Relaxed crystal structures

Lu2Au2In (P4/mbm), relaxed in r2SCAN:
{"group": "P4/mbm", "cell": {"a": 7.815, "c": 3.619}, "sites": [["Lu", "4g", 0.1672, 0.6672, 0], ["Au", "4h", 0.3699, 0.8699, 0.5], ["In", "2b", 0, 0, 0.5]]}

Th2Pd2In (P4/mbm), relaxed in r2SCAN:
{"group": "P4/mbm", "cell": {"a": 7.891, "c": 3.86}, "sites": [["Th", "4g", 0.1759, 0.6759, 0], ["Pd", "4h", 0.372, 0.872, 0.5], ["In", "2b", 0, 0, 0.5]]}

U2Pt2In (P4/mbm), no spin, relaxed in r2SCAN:
{"group": "P4/mbm", "cell": {"a": 7.78, "c": 3.55}, "sites": [["U", "4g", 0.1703, 0.6703, 0], ["Pt", "4h", 0.3676, 0.8676, 0.5], ["In", "2b", 0, 0, 0.5]]}

Pa2Rh2In (P4/mbm), relaxed in r2SCAN:
{"group": "P4/mbm", "cell": {"a": 7.668, "c": 3.581}, "sites": [["Pa", "4g", 0.1717, 0.6717, 0], ["Rh", "4h", 0.366, 0.866, 0.5], ["In", "2b", 0, 0, 0.5]]}

Pa2Ru2In (P4/mbm), relaxed in r2SCAN:
{"group": "P4/mbm", "cell": {"a": 7.586, "c": 3.58}, "sites": [["Pa", "4g", 0.1676, 0.6676, 0], ["Ru", "4h", 0.3617, 0.8617, 0.5], ["In", "2b", 0, 0, 0.5]]}

Cm2Au2In (P4/mbm), relaxed in r2SCAN:
{"group": "P4/mbm", "cell": {"a": 7.969, "c": 3.879}, "sites": [["Cm", "4g", 0.1718, 0.6718, 0], ["Au", "4h", 0.3719, 0.8719, 0.5], ["In", "2b", 0, 0, 0.5]]}

Pa2Ir2In (P4/mbm), relaxed in r2SCAN:
{"group": "P4/mbm", "cell": {"a": 7.707, "c": 3.597}, "sites": [["Pa", "4g", 0.1704, 0.6704, 0], ["Ir", "4h", 0.3659, 0.8659, 0.5], ["In", "2b", 0, 0, 0.5]]}

PaIrIn (P-62m), relaxed in r2SCAN:
{"group": "P-62m", "cell": {"a": 7.397, "c": 4.029}, "sites": [["Pa", "3g", 0.5891, 0, 0.5], ["In", "3f", 0.2507, 0, 0], ["Ir", "2c", "1/3", "2/3", 0], ["Ir", "1b", 0, 0, 0.5]]}

Ac2Au2In (P4/mbm), relaxed in r2SCAN:
{"group": "P4/mbm", "cell": {"a": 8.365, "c": 4.18}, "sites": [["Ac", "4g", 0.1759, 0.6759, 0], ["Au", "4h", 0.3751, 0.8751, 0.5], ["In", "2b", 0, 0, 0.5]]}
